Relaxed surfaces of STe4Zn5 (I-4)

Miller indices refer to the conventional cell with roughly a = 9.4 Å, c = 5.9 Å. A slab's termination, or an adsorbate's site, needn't be the most stable one. Unless it was free, the lattice is the bulk crystal's, which may come from another functional.

A (312) slab (5 S, 20 Te and 25 Zn atoms), relaxed in r2SCAN+rVV10 with the first 10 atoms held:
50
Lattice="7.2811 0 0 2.429 17.161 0 0 0 23.0372" pbc="T T F"
Zn 2.35 4.201 11.333
Zn 4.854 0.859 11.516
Te 4.879 3.479 11.501
Te 2.398 6.825 11.54
Te 7.242 10.306 11.479
Zn 4.835 11.371 11.541
S 4.855 13.73 11.516
Zn 2.628 14.505 11.487
Te 2.472 17.147 11.546
Zn 7.178 7.681 11.704
Te 0.179 0.159 7.061
Te 4.873 3.525 7.134
Te 2.422 6.893 7.091
Te 5.065 13.775 7.145
S 7.35 10.315 7.332
Zn 5.192 1.071 7.784
Zn 5.372 11.31 7.802
Zn 2.815 14.857 7.774
Zn 7.587 8.129 7.874
Zn 2.611 4.468 7.974
Zn 8.443 11.091 9.209
Zn 6.204 4.197 9.303
Zn 3.563 7.663 9.32
Zn 1.151 1.04 9.353
S 1.175 3.419 9.437
Te 3.647 10.296 9.402
Te 8.481 13.71 9.421
Te 5.999 17.143 9.44
Te 6.056 6.828 9.482
Zn 5.937 14.492 9.527
Zn 5.939 14.497 13.507
Te 1.17 3.437 13.559
S 6.044 6.847 13.604
Te 3.629 10.254 13.584
Te 8.471 13.708 13.566
Zn 6.021 4.469 13.711
Zn 3.79 7.604 13.687
Zn 8.416 11.076 13.735
Te 6.043 17.136 13.653
Zn 1.133 0.827 13.812
Zn 7.507 7.85 15.071
Zn 5.37 1.06 15.201
Zn 2.83 4.497 15.205
Zn 2.704 15.013 15.186
Zn 5.143 11.423 15.278
S 0.053 0.047 15.695
Te 2.509 6.941 15.892
Te 4.926 13.901 15.872
Te 5.065 3.509 15.968
Te 7.319 10.26 15.972

A (120) slab (5 S, 20 Te and 25 Zn atoms), relaxed in r2SCAN+rVV10:
50
Lattice="5.9438 0 0 0 21.0195 0 0 0 22.9841" pbc="T T F"
Te 2.94 6.39 6.989
Te 2.886 2.127 7.096
Te 2.975 14.721 7.07
Te 2.964 18.794 7.126
S 2.97 10.518 7.357
Zn 4.171 4.254 7.733
Zn 4.032 8.57 7.816
Zn 4 12.479 7.814
Zn 4.104 21.005 7.771
Zn 4.307 16.751 7.945
Zn 1.501 14.876 9.245
Zn 1.643 6.319 9.269
Zn 1.719 10.528 9.293
Te 0.124 12.626 9.343
Zn 1.499 18.738 9.315
Te 0.118 8.451 9.399
S 0.122 16.803 9.417
Te 0.126 21.001 9.419
Zn 1.762 2.077 9.476
Te 0.125 4.166 9.457
Te 3.059 14.765 11.406
Zn 4.706 16.831 11.35
Zn 4.42 0.15 11.464
S 3.065 2.102 11.492
Zn 4.42 4.054 11.52
Te 3.053 6.318 11.517
Zn 4.567 12.612 11.492
Te 3.053 18.906 11.467
Zn 4.706 8.393 11.634
Te 3.059 10.458 11.578
Te 0.125 0.038 13.527
Zn 1.762 2.127 13.508
Te 0.126 4.222 13.565
S 0.122 8.421 13.567
Te 0.124 12.597 13.641
Te 0.118 16.772 13.585
Zn 1.499 6.486 13.669
Zn 1.501 10.347 13.739
Zn 1.719 14.696 13.691
Zn 1.643 18.904 13.715
Zn 4.307 8.472 15.04
Zn 4.104 4.218 15.213
Zn 4 12.745 15.17
Zn 4.032 16.654 15.168
Zn 4.171 20.969 15.251
S 2.97 14.706 15.627
Te 2.886 2.077 15.888
Te 2.964 6.43 15.858
Te 2.975 10.503 15.914
Te 2.94 18.833 15.995
